Relaxed structures: I4/mmm CaO2(001) on Pnma SrZnO2(100)

7 cells of CaO2(001) on 2 of SrZnO2(100), with [100] along [010]; the film is strained by +1.8% and −1.2% in the plane and −0.1% along its normal. The learned potential PET-MAD placed the film on the substrate, for up to three pairs of terminations. DFT then relaxed up to 6 Å on each side of the interface, with the rest of the substrate held and the rest of the film rigid, and the same atoms of each slab alone.

The interface (42 Ca, 140 O, 28 Sr and 28 Zn atoms), relaxed in r2SCAN+rVV10:
238
Lattice="3.3329 0 0 0 22.636 0 0 0 53.76" pbc="T T F"
O 0.835 5.927 6.723
O 0.835 17.245 6.723
Zn 2.503 6.968 6.815
Zn 2.503 18.286 6.815
Sr 2.502 4.058 7.384
Sr 2.502 15.376 7.384
O 2.496 8.292 8.089
O 2.496 19.61 8.089
O 0.835 2.784 8.489
O 0.835 14.102 8.489
Zn 2.501 9.787 9.28
Zn 2.501 21.105 9.28
Sr 0.833 7.146 9.518
Sr 0.833 18.464 9.518
O 2.5 5.163 9.658
O 0.834 10.802 9.709
O 2.5 16.481 9.658
O 0.834 22.12 9.709
Sr 2.5 1.43 9.967
Zn 0.834 4.127 9.989
Sr 2.5 12.748 9.967
Zn 0.834 15.445 9.989
O 2.498 8.424 10.902
O 2.498 19.742 10.902
O 0.832 2.889 11.446
O 0.832 14.207 11.446
Sr 0.833 9.835 12.227
Sr 0.833 21.153 12.227
Zn 2.5 7.133 12.339
Zn 2.5 18.451 12.339
O 2.5 0.456 12.546
O 2.5 11.774 12.546
O 0.833 6.115 12.659
O 0.833 17.433 12.659
Zn 0.833 1.474 12.866
Sr 2.5 4.171 12.938
Zn 0.833 12.792 12.866
Sr 2.5 15.489 12.938
O 2.5 8.575 13.761
O 2.5 19.893 13.761
O 0.833 2.743 14.34
O 0.833 14.061 14.34
Sr 0.833 7.147 15.162
Zn 2.5 9.844 15.235
Sr 0.833 18.465 15.162
Zn 2.5 21.162 15.235
O 2.5 5.202 15.441
O 2.5 16.52 15.441
O 0.833 10.861 15.555
O 0.833 22.179 15.555
Sr 2.5 1.488 15.834
Zn 0.833 4.185 15.761
Sr 2.5 12.806 15.834
Zn 0.833 15.503 15.761
O 2.5 8.402 16.656
O 2.5 19.72 16.656
O 0.833 2.916 17.235
O 0.833 14.234 17.235
Zn 2.5 7.133 18.13
Sr 0.833 9.83 18.058
Zn 2.5 18.451 18.13
Sr 0.833 21.148 18.058
O 2.5 0.456 18.337
O 2.5 11.774 18.337
O 0.833 6.115 18.451
O 0.833 17.433 18.451
Zn 0.833 1.474 18.657
Sr 2.5 4.171 18.729
Zn 0.833 12.792 18.657
Sr 2.5 15.489 18.729
O 2.5 8.575 19.552
O 2.5 19.893 19.552
O 0.833 2.743 20.131
O 0.833 14.061 20.131
Sr 0.833 7.147 20.953
Zn 2.5 9.844 21.026
Sr 0.833 18.465 20.953
Zn 2.5 21.162 21.026
O 2.5 5.202 21.232
O 2.5 16.52 21.232
O 0.833 10.861 21.346
O 0.833 22.179 21.346
Zn 0.833 4.17 21.507
Zn 0.833 15.481 21.518
Sr 2.5 1.47 21.618
Sr 2.498 12.793 21.681
O 2.498 19.734 22.418
O 2.501 8.439 22.489
O 0.835 2.887 22.95
O 0.829 14.219 23.01
Sr 0.83 21.205 23.839
Zn 2.51 7.169 23.939
Zn 2.493 18.53 23.901
Sr 0.839 9.874 23.974
O 2.501 0.482 24.075
O 0.826 17.502 24.245
Sr 2.504 4.136 24.344
O 0.843 6.118 24.278
O 2.496 11.862 24.271
Sr 2.49 15.548 24.356
Zn 0.834 1.472 24.487
Zn 0.829 12.908 24.666
O 2.491 19.943 25.332
O 2.517 8.482 25.465
O 0.85 2.896 25.722
O 0.827 14.459 25.848
Sr 0.825 18.751 26.487
Sr 0.856 7.186 26.581
Zn 0.808 4.101 27.082
O 2.493 5.155 27.234
Zn 0.787 15.759 27.159
O 2.478 16.905 27.275
O 1.056 2.85 28.82
O 1.015 9.217 28.783
O 0.994 12.501 28.869
O 1.016 22.24 28.884
O 0.544 18.993 29.007
O 0.677 6.224 29.175
O 1.094 15.375 29.219
Ca 2.707 1.313 29.429
Ca 2.662 10.911 29.374
Ca 2.375 4.669 29.619
Ca 2.229 17.4 29.573
Ca 2.751 13.974 29.865
Ca 2.708 20.833 29.89
Ca 2.635 7.852 30.015
O 0.662 3.111 30.263
O 0.967 9.47 30.275
O 1.072 12.393 30.372
O 0.517 16.012 30.446
O 1.056 19.297 30.377
O 1.037 22.532 30.364
O 1.055 6.35 30.615
O 2.572 1.302 32.243
O 2.599 4.536 32.247
O 2.522 17.494 32.246
O 2.596 7.925 32.285
O 2.566 11.032 32.251
O 2.472 14.218 32.252
O 2.503 20.73 32.257
Ca 0.917 2.897 32.933
Ca 0.863 15.849 32.943
Ca 0.898 6.122 33.01
Ca 0.892 12.583 33.018
Ca 0.865 19.059 32.973
Ca 0.896 22.331 33.03
Ca 0.92 9.419 33.062
O 2.574 1.262 33.743
O 2.574 4.496 33.743
O 2.574 7.73 33.743
O 2.574 10.964 33.743
O 2.574 14.197 33.743
O 2.574 17.431 33.743
O 2.574 20.665 33.743
O 0.908 2.879 35.554
O 0.908 6.113 35.554
O 0.908 9.347 35.554
O 0.908 12.58 35.554
O 0.908 15.814 35.554
O 0.908 19.048 35.554
O 0.908 22.282 35.554
Ca 2.574 1.262 36.306
Ca 2.574 4.496 36.306
Ca 2.574 7.73 36.306
Ca 2.574 10.963 36.306
Ca 2.574 14.197 36.306
Ca 2.574 17.431 36.306
Ca 2.574 20.665 36.306
O 0.908 2.879 37.057
O 0.908 6.113 37.057
O 0.908 9.347 37.057
O 0.908 12.58 37.057
O 0.908 15.814 37.057
O 0.908 19.048 37.057
O 0.908 22.282 37.057
O 2.575 1.262 38.868
O 2.575 4.496 38.868
O 2.575 7.73 38.868
O 2.575 10.963 38.868
O 2.575 14.197 38.868
O 2.575 17.431 38.868
O 2.575 20.665 38.868
Ca 0.908 2.879 39.62
Ca 0.908 6.113 39.62
Ca 0.908 9.347 39.62
Ca 0.908 12.58 39.62
Ca 0.908 15.814 39.62
Ca 0.908 19.048 39.62
Ca 0.908 22.282 39.62
O 2.574 1.262 40.372
O 2.574 4.496 40.372
O 2.574 7.73 40.372
O 2.574 10.964 40.372
O 2.574 14.197 40.372
O 2.574 17.431 40.372
O 2.574 20.665 40.372
O 0.908 2.879 42.183
O 0.908 6.113 42.183
O 0.908 9.347 42.183
O 0.908 12.58 42.183
O 0.908 15.814 42.183
O 0.908 19.048 42.183
O 0.908 22.282 42.183
Ca 2.563 1.263 42.918
Ca 2.563 4.497 42.918
Ca 2.563 7.73 42.918
Ca 2.563 10.964 42.918
Ca 2.563 14.198 42.918
Ca 2.563 17.432 42.918
Ca 2.563 20.665 42.918
O 0.891 2.884 43.679
O 0.891 6.117 43.679
O 0.891 9.351 43.679
O 0.891 12.585 43.679
O 0.891 15.819 43.679
O 0.891 19.052 43.679
O 0.891 22.286 43.679
O 2.573 1.257 45.521
O 2.573 4.491 45.521
O 2.573 7.724 45.521
O 2.573 10.958 45.521
O 2.573 14.192 45.521
O 2.573 17.425 45.521
O 2.573 20.659 45.521
Ca 0.903 2.871 46.207
Ca 0.903 6.105 46.207
Ca 0.903 9.339 46.207
Ca 0.903 12.573 46.207
Ca 0.903 15.806 46.207
Ca 0.903 19.04 46.207
Ca 0.903 22.274 46.207
O 2.57 1.252 47.029
O 2.57 4.486 47.029
O 2.57 7.72 47.029
O 2.57 10.954 47.029
O 2.57 14.187 47.029
O 2.57 17.421 47.029
O 2.57 20.655 47.029

The strained slab of I4/mmm CaO2(001) alone (42 Ca and 84 O atoms), relaxed in r2SCAN+rVV10:
126
Lattice="3.3329 0 0 0 22.636 0 0 0 32" pbc="T T F"
O 0.898 2.894 6.963
O 0.9 6.128 6.964
O 0.893 9.362 6.964
O 0.898 12.596 6.963
O 0.898 15.829 6.964
O 0.898 19.063 6.964
O 0.896 22.297 6.964
Ca 2.564 1.265 7.774
Ca 2.564 4.498 7.774
Ca 2.564 7.732 7.774
Ca 2.564 10.966 7.774
Ca 2.563 14.2 7.774
Ca 2.564 17.433 7.774
Ca 2.564 20.667 7.774
O 0.898 2.877 8.468
O 0.895 6.111 8.468
O 0.9 9.345 8.468
O 0.896 12.578 8.468
O 0.896 15.812 8.468
O 0.897 19.046 8.468
O 0.899 22.28 8.468
O 2.556 1.349 10.291
O 2.557 4.582 10.291
O 2.551 7.816 10.291
O 2.551 11.05 10.291
O 2.553 14.283 10.292
O 2.554 17.517 10.291
O 2.555 20.751 10.291
Ca 0.896 2.913 11.019
Ca 0.896 6.146 11.019
Ca 0.893 9.38 11.019
Ca 0.894 12.614 11.019
Ca 0.894 15.847 11.019
Ca 0.895 19.081 11.019
Ca 0.895 22.315 11.019
O 2.568 1.245 11.778
O 2.568 4.479 11.778
O 2.568 7.712 11.778
O 2.568 10.946 11.778
O 2.568 14.18 11.778
O 2.568 17.413 11.778
O 2.568 20.647 11.778
O 0.902 2.862 13.589
O 0.902 6.095 13.589
O 0.902 9.329 13.589
O 0.902 12.563 13.589
O 0.902 15.796 13.589
O 0.902 19.03 13.589
O 0.902 22.264 13.589
Ca 2.568 1.245 14.341
Ca 2.568 4.479 14.341
Ca 2.568 7.712 14.341
Ca 2.568 10.946 14.341
Ca 2.568 14.18 14.341
Ca 2.568 17.413 14.341
Ca 2.568 20.647 14.341
O 0.902 2.862 15.092
O 0.902 6.095 15.092
O 0.902 9.329 15.092
O 0.902 12.563 15.092
O 0.902 15.796 15.092
O 0.902 19.03 15.092
O 0.902 22.264 15.092
O 2.568 1.245 16.904
O 2.568 4.479 16.904
O 2.568 7.712 16.904
O 2.568 10.946 16.904
O 2.568 14.18 16.904
O 2.568 17.413 16.904
O 2.568 20.647 16.904
Ca 0.902 2.862 17.655
Ca 0.902 6.095 17.655
Ca 0.902 9.329 17.655
Ca 0.902 12.563 17.655
Ca 0.902 15.796 17.655
Ca 0.902 19.03 17.655
Ca 0.902 22.264 17.655
O 2.568 1.245 18.407
O 2.568 4.479 18.407
O 2.568 7.712 18.407
O 2.568 10.946 18.407
O 2.568 14.18 18.407
O 2.568 17.413 18.407
O 2.568 20.647 18.407
O 0.902 2.862 20.218
O 0.902 6.095 20.218
O 0.902 9.329 20.218
O 0.902 12.563 20.218
O 0.902 15.796 20.218
O 0.902 19.03 20.218
O 0.902 22.264 20.218
Ca 2.557 1.245 20.953
Ca 2.557 4.479 20.953
Ca 2.557 7.713 20.953
Ca 2.557 10.947 20.953
Ca 2.557 14.18 20.953
Ca 2.557 17.414 20.953
Ca 2.557 20.648 20.953
O 0.885 2.866 21.714
O 0.885 6.1 21.714
O 0.885 9.334 21.714
O 0.885 12.567 21.714
O 0.885 15.801 21.714
O 0.885 19.035 21.714
O 0.885 22.268 21.714
O 2.567 1.239 23.557
O 2.567 4.473 23.557
O 2.567 7.707 23.557
O 2.567 10.941 23.557
O 2.567 14.174 23.557
O 2.567 17.408 23.557
O 2.567 20.642 23.557
Ca 0.897 2.854 24.242
Ca 0.897 6.088 24.242
Ca 0.897 9.321 24.242
Ca 0.897 12.555 24.242
Ca 0.897 15.789 24.242
Ca 0.897 19.022 24.242
Ca 0.897 22.256 24.242
O 2.564 1.235 25.065
O 2.564 4.469 25.065
O 2.564 7.702 25.065
O 2.564 10.936 25.065
O 2.564 14.17 25.065
O 2.564 17.403 25.065
O 2.564 20.637 25.065

The interface (42 Ca, 140 O, 28 Sr and 28 Zn atoms), relaxed in r2SCAN+rVV10:
238
Lattice="3.3329 0 0 0 22.636 0 0 0 53.76" pbc="T T F"
O 2.501 0.58 6.721
O 2.501 11.898 6.721
Sr 0.835 10.023 6.943
Sr 0.835 21.341 6.943
Zn 0.835 1.593 7.105
Zn 0.835 12.911 7.105
O 2.5 8.606 7.9
O 2.5 19.924 7.9
O 0.831 2.663 8.578
O 0.831 13.981 8.578
Sr 0.831 7.117 9.324
Sr 0.831 18.435 9.324
Zn 2.5 9.799 9.474
Zn 2.5 21.117 9.474
O 0.833 10.814 9.55
O 0.833 22.132 9.55
O 2.499 5.305 9.73
O 2.499 16.623 9.73
Zn 0.834 4.197 9.764
Zn 0.834 15.514 9.764
Sr 2.499 1.556 9.982
Sr 2.499 12.874 9.982
O 2.496 8.426 10.839
O 2.496 19.744 10.839
O 0.832 2.927 11.383
O 0.832 14.245 11.383
Sr 0.832 9.834 12.244
Sr 0.832 21.152 12.244
Zn 2.5 7.133 12.265
Zn 2.5 18.451 12.265
O 2.5 0.456 12.471
O 2.5 11.774 12.471
O 0.833 6.115 12.585
O 0.833 17.433 12.585
Zn 0.833 1.474 12.791
Zn 0.833 12.792 12.791
Sr 2.5 4.171 12.864
Sr 2.5 15.489 12.864
O 2.5 8.575 13.686
O 2.5 19.893 13.686
O 0.833 2.743 14.266
O 0.833 14.061 14.266
Sr 0.833 7.147 15.088
Sr 0.833 18.465 15.088
Zn 2.5 9.844 15.161
Zn 2.5 21.162 15.161
O 2.5 5.202 15.367
O 2.5 16.52 15.367
O 0.833 10.861 15.481
O 0.833 22.179 15.481
Zn 0.833 4.185 15.687
Zn 0.833 15.503 15.687
Sr 2.5 1.488 15.759
Sr 2.5 12.806 15.759
O 2.5 8.402 16.582
O 2.5 19.72 16.582
O 0.833 2.916 17.161
O 0.833 14.234 17.161
Sr 0.833 9.83 17.984
Sr 0.833 21.148 17.984
Zn 2.5 7.133 18.056
Zn 2.5 18.451 18.056
O 2.5 0.456 18.262
O 2.5 11.774 18.262
O 0.833 6.115 18.377
O 0.833 17.433 18.377
Zn 0.833 1.474 18.583
Zn 0.833 12.792 18.583
Sr 2.5 4.171 18.655
Sr 2.5 15.489 18.655
O 2.5 8.575 19.477
O 2.5 19.893 19.477
O 0.833 2.743 20.057
O 0.833 14.061 20.057
Sr 0.833 7.147 20.879
Sr 0.833 18.465 20.879
Zn 2.5 9.844 20.952
Zn 2.5 21.162 20.952
O 2.5 5.202 21.158
O 2.5 16.52 21.158
O 0.833 10.861 21.272
O 0.833 22.179 21.272
Zn 0.833 4.236 21.448
Sr 2.497 1.49 21.454
Sr 2.503 12.804 21.485
Zn 0.834 15.534 21.473
O 2.502 8.395 22.331
O 2.497 19.705 22.425
O 0.828 2.897 22.841
O 0.837 14.245 22.927
Sr 0.841 9.746 23.741
Sr 0.824 21.106 23.789
O 0.833 6.001 23.882
Zn 2.501 7.082 23.869
Zn 2.495 18.484 24.117
O 2.487 0.512 24.166
Zn 0.821 1.542 24.194
O 2.513 11.778 24.179
Zn 0.847 12.823 24.241
O 0.831 17.363 24.177
Sr 2.494 4.205 24.308
Sr 2.504 15.504 24.464
O 2.51 8.572 25.088
O 2.493 20.073 25.296
O 0.816 2.803 25.728
O 0.854 13.926 25.866
Sr 2.483 1.428 26.684
Zn 2.52 9.392 26.693
Sr 2.527 12.47 26.778
Zn 2.416 21.062 26.84
O 0.858 10.395 27.137
O 0.781 22.172 27.231
O 2.598 7.911 28.527
O 2.641 4.633 28.904
O 2.721 14.25 28.883
O 2.598 17.46 28.898
O 2.668 20.421 29.026
O 2.156 1.386 29.13
O 2.433 11.316 29.18
Ca 0.81 9.652 29.347
Ca 0.912 6.402 29.421
Ca 0.518 22.395 29.543
Ca 0.949 15.903 29.552
Ca 0.991 19.03 29.775
Ca 1.003 3.257 29.955
O 2.489 8.073 30.037
Ca 0.903 12.774 30.093
O 2.171 20.961 30.347
O 2.603 4.966 30.376
O 2.564 14.391 30.377
O 2.661 17.459 30.402
O 2.715 1.707 30.469
O 2.755 11.155 30.623
O 0.804 3.126 32.286
O 0.881 6.326 32.266
O 0.875 9.5 32.27
O 1.078 12.889 32.319
O 0.953 16.02 32.276
O 0.847 19.237 32.268
O 0.855 22.469 32.264
Ca 2.512 1.425 32.965
Ca 2.548 7.907 33.021
Ca 2.544 11.094 33.016
Ca 2.564 17.602 33.008
Ca 2.526 20.848 32.983
Ca 2.533 4.707 33.053
Ca 2.622 14.415 33.106
O 0.882 3.034 33.766
O 0.882 6.268 33.766
O 0.882 9.502 33.766
O 0.882 12.736 33.766
O 0.882 15.969 33.766
O 0.882 19.203 33.766
O 0.882 22.437 33.766
O 2.548 1.418 35.577
O 2.548 4.651 35.577
O 2.548 7.885 35.577
O 2.548 11.119 35.577
O 2.548 14.352 35.577
O 2.548 17.586 35.577
O 2.548 20.82 35.577
Ca 0.882 3.034 36.329
Ca 0.882 6.268 36.329
Ca 0.882 9.502 36.329
Ca 0.882 12.736 36.329
Ca 0.882 15.969 36.329
Ca 0.882 19.203 36.329
Ca 0.882 22.437 36.329
O 2.548 1.418 37.081
O 2.548 4.651 37.081
O 2.548 7.885 37.081
O 2.548 11.119 37.081
O 2.548 14.352 37.081
O 2.548 17.586 37.081
O 2.548 20.82 37.081
O 0.882 3.034 38.892
O 0.882 6.268 38.892
O 0.882 9.502 38.892
O 0.882 12.736 38.892
O 0.882 15.969 38.892
O 0.882 19.203 38.892
O 0.882 22.437 38.892
Ca 2.548 1.417 39.644
Ca 2.548 4.651 39.644
Ca 2.548 7.885 39.644
Ca 2.548 11.119 39.644
Ca 2.548 14.352 39.644
Ca 2.548 17.586 39.644
Ca 2.548 20.82 39.644
O 0.882 3.034 40.395
O 0.882 6.268 40.395
O 0.882 9.502 40.395
O 0.882 12.736 40.395
O 0.882 15.969 40.395
O 0.882 19.203 40.395
O 0.882 22.437 40.395
O 2.548 1.418 42.206
O 2.548 4.651 42.206
O 2.548 7.885 42.206
O 2.548 11.119 42.206
O 2.548 14.352 42.206
O 2.548 17.586 42.206
O 2.548 20.82 42.206
Ca 0.87 3.035 42.941
Ca 0.87 6.269 42.941
Ca 0.87 9.502 42.941
Ca 0.87 12.736 42.941
Ca 0.87 15.97 42.941
Ca 0.87 19.204 42.941
Ca 0.87 22.437 42.941
O 2.531 1.422 43.702
O 2.531 4.656 43.702
O 2.531 7.889 43.702
O 2.531 11.123 43.702
O 2.531 14.357 43.702
O 2.531 17.591 43.702
O 2.531 20.824 43.702
O 0.881 3.029 45.545
O 0.881 6.263 45.545
O 0.881 9.496 45.545
O 0.881 12.73 45.545
O 0.881 15.964 45.545
O 0.881 19.198 45.545
O 0.881 22.431 45.545
Ca 2.544 1.41 46.23
Ca 2.544 4.643 46.23
Ca 2.544 7.877 46.23
Ca 2.544 11.111 46.23
Ca 2.544 14.345 46.23
Ca 2.544 17.578 46.23
Ca 2.544 20.812 46.23
O 0.877 3.025 47.053
O 0.877 6.258 47.053
O 0.877 9.492 47.053
O 0.877 12.726 47.053
O 0.877 15.959 47.053
O 0.877 19.193 47.053
O 0.877 22.427 47.053
